Relaxed surfaces of TaNbO2N2 (P21)

Miller indices refer to the conventional cell with roughly a = 5.0 Å, b = 5.0 Å, c = 5.2 Å, beta = 99.9°. A slab's termination, or an adsorbate's site, needn't be the most stable one. Unless it was free, the lattice is the bulk crystal's, which may come from another functional.

A (100) slab (12 N, 6 Nb, 12 O and 6 Ta atoms), relaxed in r2SCAN:
36
Lattice="5.0388 0 0 0 5.1902 0 0 0 29.0265" pbc="T T F"
O 3.913 0.334 7.512
O 3.633 2.931 7.508
Nb 4.667 1.828 8.632
Ta 2.88 4.417 8.656
N 1.285 0.406 9.245
N 1.236 3.012 9.244
N 3.752 0.538 9.991
N 3.806 3.134 9.993
Nb 2.241 1.756 10.603
Ta 0.276 4.362 10.621
O 0.881 0.88 11.733
O 1.626 3.481 11.744
O 3.382 1.798 12.387
O 4.162 4.386 12.374
Nb 4.788 0.934 13.509
Ta 2.774 3.517 13.49
N 1.231 2.15 14.233
N 1.292 4.74 14.225
N 3.811 2.296 14.801
N 3.75 4.885 14.794
Nb 2.268 0.911 15.517
Ta 0.254 3.519 15.536
O 0.863 0.047 16.639
O 1.643 2.65 16.653
O 3.4 0.966 17.293
O 4.145 3.554 17.282
Nb 4.76 0.089 18.424
Ta 2.796 2.674 18.405
N 1.233 1.308 19.035
N 1.287 3.902 19.033
N 3.805 1.439 19.781
N 3.755 4.024 19.783
Nb 2.148 0.017 20.395
Ta 0.361 2.619 20.37
O 1.393 1.512 21.514
O 1.114 4.104 21.518

A (11-1) slab (16 N, 8 Nb, 16 O and 8 Ta atoms), relaxed in r2SCAN with the first 21 atoms held:
48
Lattice="6.5592 0 0 3.1138 6.3606 0 0 0 26.5193" pbc="T T F"
N 3.721 0.677 10.878
N 2.507 4.01 11.076
Nb 8.696 6.145 11.353
O 5.857 1.76 11.605
Ta 3.881 2.595 11.643
Nb 7.204 3.323 11.818
O 5.192 4.175 11.836
Ta 5.46 6.129 12.102
N 2.005 1.906 12.382
N 7.337 5.239 12.58
O 3.484 5.953 12.919
O 4.149 2.353 13.6
N 6.834 3.046 13.953
N 2.507 0.019 14.151
Nb 2.137 2.153 14.428
O 2.412 4.129 14.68
Ta 6.995 4.964 14.718
O 5.192 0.183 14.911
Nb 3.759 5.692 14.893
Ta 5.46 2.137 15.177
N 5.119 4.275 15.457
O 7.488 3.911 7.553
N 3.85 4.714 7.847
N 5.816 1.638 7.879
Nb 5.698 3.641 8.28
O 5.897 5.955 8.272
Ta 0.783 0.228 8.574
O 2.091 1.833 8.626
Nb 4.096 0.961 8.845
Ta 2.353 3.836 8.922
N 8.585 5.903 9.331
N 4.218 2.868 9.544
O 6.857 3.653 9.89
O 1.064 0.02 10.488
N 0.765 1.263 15.67
O 3.461 1.923 16.039
O 7.338 4.664 16.639
N 3.396 5.412 16.989
N 5.597 2.395 17.212
Nb 5.267 4.448 17.644
Ta 6.985 0.979 17.69
O 2.372 0.157 17.936
Nb 3.745 1.719 17.981
O 1.693 2.427 18.223
Ta 8.491 4.639 18.218
N 5.285 0.288 18.666
N 3.773 3.573 18.711
O 6.664 4.431 18.985

A (111) slab (16 N, 8 Nb, 16 O and 8 Ta atoms), relaxed in r2SCAN with the first 20 atoms held:
48
Lattice="7.0819 0 0 -2.9723 6.5949 0 0 0 25.4193" pbc="T T F"
O 3.539 2.51 10.682
N -0.236 1.528 10.847
Nb 1.543 2.499 11.247
Nb 5.434 2.969 11.171
Ta 4.27 6.062 11.445
Ta 0.402 5.585 11.485
N 1.954 0.432 11.821
O 2.275 6.056 11.965
N 0.106 3.686 12.256
O 4.369 4.362 12.476
O 5.014 1.976 12.944
N 2.218 2.64 13.17
O 0.042 0.276 13.429
N 0.377 5.889 13.594
Nb 1.937 0.735 13.918
Nb 5.128 0.265 13.994
Ta 3.987 3.351 14.232
Ta 0.774 3.828 14.192
N 2.567 4.793 14.568
O -1.222 3.822 14.712
O -2.251 6.421 7.486
N 4.921 0.52 7.713
O 0.003 4.729 7.88
N 3.285 3.802 7.996
Nb 1.693 5.238 8.427
Nb -2.109 4.782 8.473
Ta -0.267 1.062 8.741
Ta 3.707 1.814 8.719
N 5.496 2.671 9.05
O 1.624 1.749 9.055
N 3.552 5.908 9.566
O 3.715 0.018 9.779
O 1.428 4.222 10.216
N -1.407 4.869 10.421
N 3.732 1.45 15.008
O 0.872 2.11 15.205
O -1.421 6.337 15.641
N 5.856 0.411 15.87
O 0.682 4.559 16.289
N 3.914 3.637 16.363
Nb -1.413 4.491 16.745
Nb 2.58 5.244 16.668
Ta 0.639 1.084 16.949
Ta 4.408 1.527 16.946
N -0.962 2.496 17.438
O 2.344 1.605 17.531
N -2.59 5.792 17.714
O 1.556 6.469 17.912

A (112) slab (24 N, 12 Nb, 24 O and 12 Ta atoms), relaxed in r2SCAN with the first 34 atoms held:
72
Lattice="7.0819 0 0 0.5245 9.2464 0 0 0 27.26" pbc="T T F"
Ta 4.182 9.001 11.328
N 3.261 1.901 11.368
N 7.1 6.492 11.396
O 7.036 2.888 11.503
O 4.926 4.655 11.545
O 4.281 7.072 11.806
O 2.187 8.841 11.822
N 5.451 0.566 11.973
Nb 5.039 2.71 12.039
N 2.129 5.222 11.958
Nb 1.849 3.18 12.106
Ta 3.899 5.585 13.183
Ta 0.685 6.052 13.287
N 7.37 8.198 13.328
N 3.603 3.543 13.356
O 1.429 1.706 13.504
O 4.063 9.185 13.462
O 0.784 4.123 13.766
O 5.772 5.892 13.782
N 5.714 2.272 13.917
N 2.478 6.863 13.932
Nb 2.067 9.007 13.998
Nb 5.434 0.231 14.066
Ta 0.402 2.636 15.142
Ta 4.27 3.103 15.246
N 0.106 0.594 15.315
N 3.873 5.249 15.287
O 0.567 6.236 15.421
O 5.538 8.003 15.463
O 4.369 1.174 15.725
O 2.275 2.943 15.741
N 6.063 3.914 15.892
N 2.742 8.57 15.876
Nb 5.652 6.058 15.957
N 3.213 8.498 7.188
O 6.945 8.901 7.473
O 4.201 1.621 7.671
Nb 4.824 9.011 8
N 1.315 1.984 8.12
Nb 1.605 9.194 8.146
Ta 3.184 2.207 9.26
N 6.795 4.933 9.284
Ta 7.162 2.824 9.439
N 2.961 0.296 9.497
O 3.544 5.787 9.468
O 1.38 7.594 9.508
O 5.128 2.686 9.799
O 0.096 0.787 9.906
N 5.537 8.06 9.86
N 1.881 3.602 10.034
Nb 1.436 5.694 10.088
Nb 5.272 6.061 10.126
Ta 7.384 8.53 11.181
Nb 2.47 6.525 16.063
Ta 4.575 9.005 17.109
Ta 0.781 0.126 17.186
N 0.361 2.213 17.226
O 4.171 3.161 17.408
O 2.108 5.075 17.355
N 4.33 7.002 17.433
O 5.793 0.051 17.783
N 6.375 5.514 17.772
O 1.354 7.5 17.793
Nb 2.143 2.973 17.863
N 2.526 0.864 17.987
Nb 6.136 3.602 17.985
N 0.957 3.834 19.141
Ta 1.166 5.909 19.094
Ta 5.01 6.041 19.255
O 5.096 4.184 19.568
O 2.942 6.174 19.781
N 6.65 6.557 20.068
